Relaxed structures from a DFT study of the asymmetric 40.5° grain boundary (5 -14 3)/(-5 -13 6) (Σ23) in fluorite CoSi2

They can include metastable forms and reference structures, such as a clean host or a free molecule. Learned potentials proposed many of the starting structures, and made any amorphous part.

A form of the boundary (174 Co and 348 Si atoms), relaxed in r2SCAN:
522
Lattice="14.5572 0 -0.0039 -4.8524 14.7181 -0.0038 3.4047 -1.5055 30.9184" pbc="T T T"
Si 2.403 3.7 0.043
Co 4.852 7.359 0
Si 8.753 5.287 0.158
Co 11.161 8.941 0.197
Si -0.998 12.631 0.181
Co 2.91 10.543 0.326
Si 5.363 14.231 0.34
Si 0.475 6.88 0.385
Si 1.929 1.13 0.525
Si 6.814 8.46 0.493
Co 9.23 12.137 0.527
Si 8.252 2.728 0.712
Si -1.461 10.06 0.729
Co 0.962 13.755 0.667
Co 12.151 0.643 0.878
Si -0.009 4.341 0.883
Si 4.852 11.667 0.868
Co 3.876 2.269 1.052
Si 6.315 5.934 1.06
Si -3.404 13.283 1.055
Si 7.755 0.147 1.216
Co 10.212 3.846 1.204
Si -1.953 7.501 1.269
Si 14.076 1.794 1.419
Co 1.927 5.46 1.45
Si 4.37 9.115 1.399
Si 5.832 3.361 1.592
Co 8.288 7.048 1.553
Si 10.651 10.685 1.614
Si 2.437 12.319 1.707
Si 12.134 4.991 1.755
Co -0.007 8.618 1.793
Si 3.891 6.558 1.937
Co 6.343 10.227 1.876
Si 8.746 13.909 1.923
Si 5.352 0.818 2.037
Co -1.972 11.821 2.131
Si 10.212 8.16 2.155
Si 11.661 2.404 2.279
Si 1.948 9.729 2.253
Co 4.379 13.454 2.265
Co 0.969 0.342 2.473
Si 3.404 4.028 2.475
Si 8.282 11.335 2.457
Si 9.73 5.599 2.622
Si -0.016 12.934 2.56
Co 7.305 1.891 2.652
Co 13.588 3.581 2.833
Si 6.345 14.542 2.797
Si 1.439 7.193 2.901
Si 2.895 1.499 2.966
Co 5.362 5.127 3.023
Si 7.787 8.803 2.961
Si 9.252 3.02 3.119
Si -0.508 10.368 3.185
Si 5.893 12.023 3.228
Co 11.66 6.705 3.258
Co 3.399 8.307 3.349
Si 0.968 4.699 3.4
Si 7.316 6.261 3.454
Si -2.453 13.59 3.494
Co 9.698 9.908 3.634
Co 1.447 11.507 3.61
Si 8.715 0.431 3.7
Si -0.937 7.824 3.746
Si 5.363 9.425 3.79
Co 4.354 0.005 3.906
Si 0.511 2.136 3.865
Co 7.822 13.088 3.891
Si 6.791 3.648 3.995
Si -2.924 11.021 4.034
Si 3.389 12.621 4.136
Co 10.688 1.566 4.237
Si 13.108 5.282 4.333
Co 2.434 3.275 4.425
Si 4.847 6.9 4.38
Si 9.716 14.258 4.359
Si 6.298 1.055 4.517
Co 8.768 4.768 4.545
Si 11.11 8.429 4.649
Si 12.655 2.76 4.675
Si 2.916 10.103 4.664
Si 4.367 4.356 4.95
Co 0.493 6.41 4.922
Co 6.817 8.032 4.888
Si 0.912 13.248 4.929
Si 9.197 11.661 5.027
Co 4.933 11.235 5.085
Si 12.186 0.098 5.229
Si 10.705 5.904 5.184
Co -1.472 9.541 5.159
Si 3.917 1.787 5.301
Si 2.457 7.588 5.325
Si 10.177 3.356 5.564
Si 8.716 9.17 5.587
Si 0.514 10.757 5.566
Co -3.399 12.796 5.559
Co 14.092 1.352 5.812
Si 8.317 6.588 5.796
Si 6.838 12.341 5.832
Si -1.377 13.959 5.818
Co 2.768 14.198 5.766
Si 2.025 5.003 5.934
Si 9.69 0.621 6.023
Co 5.836 2.814 5.991
Si 7.636 4.198 6.346
Co 12.096 4.408 6.345
Si 6.334 9.832 6.269
Si -1.819 11.404 6.286
Si 1.582 2.478 6.376
Si 0.099 8.192 6.366
Co 3.985 6.159 6.468
Si 4.467 12.928 6.543
Si 1.131 0.019 6.586
Co 11.689 1.964 6.627
Si 6.076 6.91 6.66
Co 10.049 7.623 6.738
Co 2 9.469 6.693
Si 7.481 1.459 6.776
Si -0.498 5.592 6.803
Si 3.957 10.542 6.919
Si 12.122 8.682 6.978
Co 0.041 12.628 6.952
Co 8.183 10.941 7.162
Co 6.335 14.153 7.206
Co 3.183 0.916 7.261
Si 13.73 3.121 7.318
Si 5.44 4.621 7.347
Si 10.195 11.919 7.416
Si 11.686 6.212 7.627
Si 3.702 8.211 7.629
Si 13.172 0.624 7.72
Co 6.003 0.186 7.941
Co 9.48 1.844 7.882
Co 1.154 4.167 7.92
Si 2.152 12.87 7.873
Si 9.995 9.516 8.132
Co -2.456 13.181 8.079
Si 5.052 2.254 8.283
Si 8.595 3.843 8.373
Co -1.065 7.381 8.374
Si 8.027 13.071 8.427
Si 2.933 6.016 8.496
Co 5.398 9.827 8.502
Si -1.075 11.397 8.46
Si 11.114 3.245 8.612
Si 6.568 7.97 8.61
Co 1.755 8.057 8.822
Si 1.283 10.456 8.809
Si 1.659 0.499 8.873
Si 4.637 12.059 8.857
Co 10.136 5.372 9.028
Si 0.51 5.984 9.005
Si 4.14 -0.095 9.235
Si 7.507 1.626 9.187
Si 9.097 7.399 9.156
Si 12.374 9.164 9.286
Co 6.493 3.742 9.361
Co 3.104 2.053 9.523
Si 6.935 11.286 9.563
Si 10.362 13.028 9.624
Co 14.193 0.347 9.692
Si 13.415 2.54 9.731
Si 5.667 5.756 9.7
Co 6.128 13.481 9.811
Si 9.981 0.863 9.887
Si 2.345 4.093 9.857
Si 3.531 9.804 9.888
Co 2.655 11.967 9.942
Si 11.493 6.855 10.142
Si 1.713 14.096 10.112
Si 0.118 8.405 10.221
Co 10.424 8.92 10.337
Co -0.7 10.48 10.325
Si 8.108 5.167 10.362
Co 7.162 7.231 10.538
Si -1.751 12.568 10.464
Si 4.625 3.488 10.611
Co 0.267 4.176 10.648
Co 3.713 5.65 10.703
Si 6.016 9.252 10.745
Si 9.477 10.897 10.703
Si 1.115 1.955 10.76
Co 11.433 2.486 10.849
Si 12.283 0.323 10.921
Si 2.598 7.659 10.928
Si 4.14 13.409 11.043
Si -0.739 6.166 11.146
Co 8.039 0.781 11.188
Si 10.475 4.545 11.152
Si 0.79 11.894 11.315
Si 7.066 2.885 11.433
Co -0.238 13.969 11.364
Si 3.647 1.313 11.616
Si 8.537 8.658 11.649
Si 11.892 10.298 11.553
Co 7.5 10.72 11.706
Co 10.909 12.358 11.68
Si 14.754 -0.296 11.849
Si 5.144 7.068 11.826
Co 4.083 9.098 11.942
Si 6.522 12.801 11.94
Si 12.876 3.9 11.999
Si 1.739 5.499 11.966
Si 3.139 11.214 12.124
Si 9.516 2.255 12.19
Co 11.895 5.998 12.218
Co 0.68 7.552 12.223
Co 8.549 4.336 12.422
Si -0.228 9.667 12.43
Si 6.099 0.652 12.46
Si 10.911 8.068 12.482
Co 5.126 2.73 12.665
Si 7.563 6.42 12.667
Si -2.176 13.833 12.689
Co 1.665 1.19 12.813
Si 4.158 4.828 12.835
Si 0.719 3.294 12.915
Si 8.926 12.189 12.868
Co 12.8 -0.442 13.012
Si 5.562 10.562 12.991
Si 11.866 1.667 13.063
Si 2.177 8.989 13.229
Co 4.6 12.639 13.175
Si 8.496 0.017 13.312
Si 13.302 7.413 13.417
Co 1.235 11.09 13.43
Si 9.97 5.805 13.492
Si 0.255 13.176 13.513
Co 12.37 9.481 13.6
Si 6.596 4.185 13.695
Co 8.99 7.881 13.729
Si 11.397 11.562 13.777
Si 3.163 2.591 13.87
Co 5.613 6.264 13.886
Si 7.986 9.958 13.877
Si 14.285 0.995 14.046
Co 2.192 4.671 14.014
Co 13.337 3.099 14.103
Si 4.594 8.338 14.077
Si 10.882 -0.618 14.229
Co 9.954 1.484 14.332
Si 1.231 6.75 14.282
Si 12.369 5.178 14.35
Si 8.984 3.558 14.545
Si 2.693 12.514 14.455
Co 6.579 -0.123 14.576
Si -0.709 10.913 14.67
Si 5.615 1.955 14.761
Si 10.418 9.324 14.802
Co -1.679 13.008 14.764
Si 2.178 0.368 14.925
Si 7.034 7.729 14.929
Co 9.433 11.404 14.953
Si 3.649 6.114 15.09
Co 6.041 9.798 15.102
Si 8.459 13.48 15.118
Si 0.235 4.515 15.22
Co 2.667 8.192 15.329
Si 5.068 11.875 15.308
Si 11.407 2.928 15.383
Co 13.829 6.601 15.456
Si 1.694 10.274 15.536
Si 8.033 1.327 15.611
Co 10.435 5.009 15.59
Si 12.866 8.687 15.699
Si 4.642 -0.278 15.801
Co 7.06 3.404 15.817
Si 9.452 7.087 15.829
Co 3.669 1.798 15.965
Si 6.067 5.473 15.99
Si 10.923 12.834 15.994
Si 2.683 3.878 16.117
Co 14.78 0.194 16.154
Si 13.811 2.289 16.249
Si 7.487 11.247 16.157
Co 6.522 13.325 16.343
Si 4.117 9.644 16.374
Si 10.408 0.688 16.463
Si 11.87 6.452 16.636
Si 0.732 8.024 16.569
Co 3.148 11.718 16.587
Si 2.219 13.82 16.689
Si 8.508 4.864 16.842
Co -0.236 10.103 16.816
Co 10.909 8.531 16.905
Si -1.184 12.207 16.873
Si 5.115 3.243 17.042
Co 7.488 6.938 17.033
Si 9.938 10.611 17.049
Si 1.704 1.64 17.141
Co 4.112 5.321 17.189
Si 6.505 9.017 17.224
Co 0.731 3.721 17.318
Si 12.847 0.026 17.406
Si 3.131 7.397 17.427
Co 11.866 2.112 17.489
Si -0.201 5.788 17.502
Si 4.605 13.185 17.607
Co 8.502 0.563 17.744
Si 10.925 4.213 17.69
Si 7.54 2.639 17.928
Si 1.235 11.534 17.855
Co 0.301 13.644 17.907
Si 12.382 9.908 18.004
Si 4.175 1.012 18.051
Si 8.943 8.374 18.084
Co 11.436 12.011 18.106
Si 15.277 -0.631 18.23
Si 5.538 6.782 18.251
Co 7.975 10.472 18.254
Si 2.19 5.134 18.437
Si 13.329 3.535 18.489
Co 4.552 8.866 18.496
Si 7.002 12.55 18.458
Co 12.422 5.65 18.696
Co 1.206 7.204 18.701
Si 3.585 10.947 18.729
Si 9.962 1.987 18.795
Si 0.225 9.302 18.92
Si 6.579 0.401 18.979
Co 9.018 4.104 18.977
Si 11.362 7.703 18.953
Si 7.958 6.133 19.092
Si -1.653 13.498 19.07
Co 2.192 0.844 19.239
Co 5.601 2.482 19.213
Si 4.565 4.544 19.27
Si 9.454 11.889 19.303
Si 1.209 2.904 19.366
Si 6.035 10.317 19.485
Co 13.339 -0.767 19.555
Si 12.311 1.307 19.604
Co 5.062 12.421 19.731
Si 13.84 7.036 19.773
Si 2.626 8.657 19.767
Si 8.961 -0.207 19.876
Si 10.503 5.543 19.991
Si 0.819 12.878 19.998
Co 1.668 10.716 20.069
Si 3.624 2.304 20.216
Si 7.085 3.949 20.174
Co 9.389 7.552 20.216
Si 11.986 11.247 20.159
Co 12.834 9.026 20.271
Si 8.477 9.714 20.308
Co 5.939 5.971 20.381
Si 14.853 0.634 20.455
Co 13.801 2.722 20.594
Co 2.677 4.282 20.582
Si 4.993 8.035 20.557
Si 12.983 4.797 20.698
Si 11.389 -0.894 20.807
Si 1.608 6.347 20.777
Co 10.447 1.235 20.977
Si 9.57 3.398 21.031
Si 3.121 12.339 21.032
Co 6.973 -0.279 21.108
Si 10.756 9.109 21.062
Si 7.434 7.445 21.219
Si -0.314 10.662 21.188
Co -1.092 12.855 21.227
Si 2.74 0.174 21.295
Si 6.166 1.916 21.356
Co 9.997 11.149 21.395
Si 0.727 4.038 21.633
Co 6.608 9.46 21.558
Si 5.594 11.576 21.731
Si 8.962 13.297 21.684
Si 4.004 5.803 21.763
Si 12.591 7.218 21.914
Co 2.965 7.83 21.891
Si 11.443 12.702 22.046
Si 8.464 1.143 22.062
Si 11.818 2.745 22.11
Co 11.346 5.145 22.097
Si 6.533 5.232 22.309
Si 1.988 9.957 22.306
Co 7.703 3.375 22.417
Si 10.168 7.186 22.423
Si 5.074 0.131 22.492
Si 14.176 1.805 22.459
Co 14.166 5.821 22.545
Si 4.506 9.359 22.546
Si 8.049 10.948 22.635
Co 15.557 0.021 22.84
Si 3.106 3.686 22.787
Si 10.949 0.332 23.046
Co 11.947 9.035 22.999
Co 3.621 11.357 23.037
Co 7.098 13.016 22.978
Si -0.071 12.578 23.199
Si 9.399 4.991 23.29
Si 1.416 6.99 23.292
Si 2.906 1.283 23.503
Si 7.662 8.581 23.572
Si -0.629 10.081 23.6
Co 6.766 -0.951 23.712
Co 9.919 12.286 23.658
Co 4.918 2.261 23.757
Si 0.979 4.52 23.941
Co 13.06 0.574 23.967
Si 9.144 2.66 23.999
Si 13.599 7.609 24.115
Si 5.62 11.743 24.143
Co 11.101 3.733 24.226
Co 3.052 5.578 24.18
Si 7.025 6.292 24.258
Co 1.413 11.238 24.291
Si 11.971 13.183 24.333
Si 8.634 0.274 24.376
Co 9.116 7.043 24.451
Si 11.519 10.724 24.543
Si 14.92 1.798 24.633
Si 6.767 3.37 24.65
Si 13.003 5.009 24.553
Co 1.005 8.794 24.574
Si 5.465 9.004 24.573
Co 7.266 10.388 24.928
Si 3.412 12.581 24.896
Si 11.076 8.199 24.985
Si 14.479 -0.757 25.101
Si 6.263 0.86 25.087
Si 4.784 6.614 25.123
Co -0.991 11.85 25.106
Co 10.333 -0.996 25.153
Si 4.385 4.032 25.332
Co 16.5 0.406 25.36
Si 12.587 2.445 25.353
Si 2.924 9.846 25.355
Si 10.644 5.614 25.594
Si 9.184 11.415 25.617
Si 2.396 7.298 25.735
Si 0.915 13.104 25.69
Co 8.168 1.967 25.834
Co 14.573 3.661 25.759
Si 3.904 1.541 25.892
Si 12.189 -0.046 25.99
Co 6.284 5.17 26.031
Co 12.609 6.792 25.996
Si 8.734 8.846 25.969
Si 0.446 10.442 26.244
Si 10.186 3.099 26.255
Si 1.992 4.772 26.269
Co 4.333 8.433 26.374
Si 6.803 12.147 26.402
Si 8.254 6.302 26.539
Co 10.668 9.927 26.493
Si 3.385 -1.056 26.56
Si -0.007 7.92 26.586
Co 2.413 11.636 26.681
Si 9.712 0.581 26.783
Si 16.026 2.181 26.885
Si 6.31 9.554 26.924
Co 5.28 0.114 27.028
Co 8.747 13.197 27.013
Si 7.738 3.777 27.128
Si 12.59 11.066 27.054
Si 14.038 5.378 27.173
Si 4.387 12.771 27.218
Co 11.654 1.695 27.308
Co 3.403 3.293 27.285
Si 15.554 -0.388 27.425
Si 5.786 6.941 27.465
Si 12.133 8.502 27.518
Co 9.702 4.895 27.57
Si 7.209 1.179 27.691
Si 13.609 2.834 27.734
Co 1.441 6.497 27.661
Si 3.849 10.182 27.8
Co 7.739 8.075 27.896
Si 5.314 4.399 27.957
Si 11.663 6.009 28.018
Si 10.206 11.703 27.953
Si 6.756 -1.34 28.122
Co -0.487 9.62 28.086
Si 3.371 7.603 28.297
Co 5.796 11.31 28.266
Si 13.117 0.267 28.359
Si 9.697 9.174 28.444
Co 12.132 12.859 28.446
Si 4.819 1.867 28.461
Si 1.44 10.798 28.64
Co 8.722 -0.253 28.654
Si 11.153 3.473 28.666
Co 15.073 1.381 28.788
Si 2.889 5.042 28.764
Si 7.749 12.384 28.882
Si 4.355 -0.707 28.996
Co 6.758 2.975 29.043
Si 9.21 6.644 28.982
Co 13.109 4.584 29.126
Si 10.664 0.883 29.212
Si 0.967 8.211 29.164
Si 2.45 2.517 29.305
Si 7.269 9.841 29.327
Co 4.813 6.154 29.366
Si 8.731 4.087 29.52
Co 11.174 7.742 29.469
Si -0.975 11.408 29.5
Si 15.054 5.701 29.65
Co 2.889 9.355 29.715
Si 5.346 13.055 29.703
Si 16.506 -0.081 29.864
Si 6.786 7.268 29.858
Co 9.225 10.933 29.867
Si 13.11 8.86 30.036
Co 0.95 12.558 30.041
Si 8.249 1.535 30.051
Si 14.562 3.142 30.189
Si 4.849 10.473 30.207
Co 12.139 -0.553 30.252
Co 3.871 1.065 30.392
Si 6.287 4.742 30.426
Si 11.172 12.072 30.394
Si 12.626 6.322 30.534
Si 7.738 -1.029 30.579
Co 10.191 2.658 30.593
Si 14.099 0.571 30.737
Co 1.94 4.261 30.722
Si 4.348 7.915 30.76
Si 10.698 9.502 30.876
